Computed properties of K5PH2 (P4/mmm)

K5PH2 was derived from Na5PH2 (P4/mmm; itself a randomly generated crystal) by replacing Na by K.

How was it computed?
Structure relaxed by PBE+D3(BJ) in the program Quantum ESPRESSO. Also run on that structure: the hybrid HSE06@PBE (GPAW). Relaxed separately: the machine-learned potential PET-OMat-S+D3(BJ).

Computing times, on virtual CPUs of a shared server
Method | k-points | One run
PBE+D3(BJ) (Quantum ESPRESSO) | 5×5×3 | 4.7 min on 1 CPU
r2SCAN+D3(BJ) (VASP) | 5×5×3 | not given
HSE06@PBE (GPAW) | 3×3×2 | not given
PET-OMat-S+D3(BJ) | n/a | 1.1 s on 1 CPU
One run is the wall time to compute the 8-atom cell from scratch, at fixed geometry with those k-points, plus any analysis of its bands, orbitals and charges, which differs between methods.

A machine-learned potential finds that this structure, once disturbed, distorts and gains at least 69 meV per atom. The formation energy's elemental references include orthorhombic P.

What does the calculation predict?
Method | Band gap (eV) | Formation energy (eV/atom) | Volume per atom (Å³) | Highest TO phonon at Γ (cm⁻¹)
PBE+D3(BJ) | 0.62 | −0.172 | 30.20 | 703
HSE06@PBE | 1.22 | n/a | n/a | n/a
PET-OMat-S+D3(BJ) | n/a | −0.177 | 31.84 | 715

In PBE+D3(BJ) the gap is direct; the valence edge is mainly P p; the conduction edge is mainly K s, K p and H s.

What is known of its stability?
At 0 K, PBE+D3(BJ) finds no imaginary vibration at the zone centre, though PET-OMat-S+D3(BJ) finds almost no stiffness against one strain.

Where are the atoms?
The crystal is tetragonal, P4/mmm (No. 123), with a = 5.264 Å, c = 8.719 Å. Its sites are H 2h (1/2, 1/2, 0.198); K 4i (0, 1/2, 0.254), 1d (1/2, 1/2, 1/2); P 1b (0, 0, 1/2).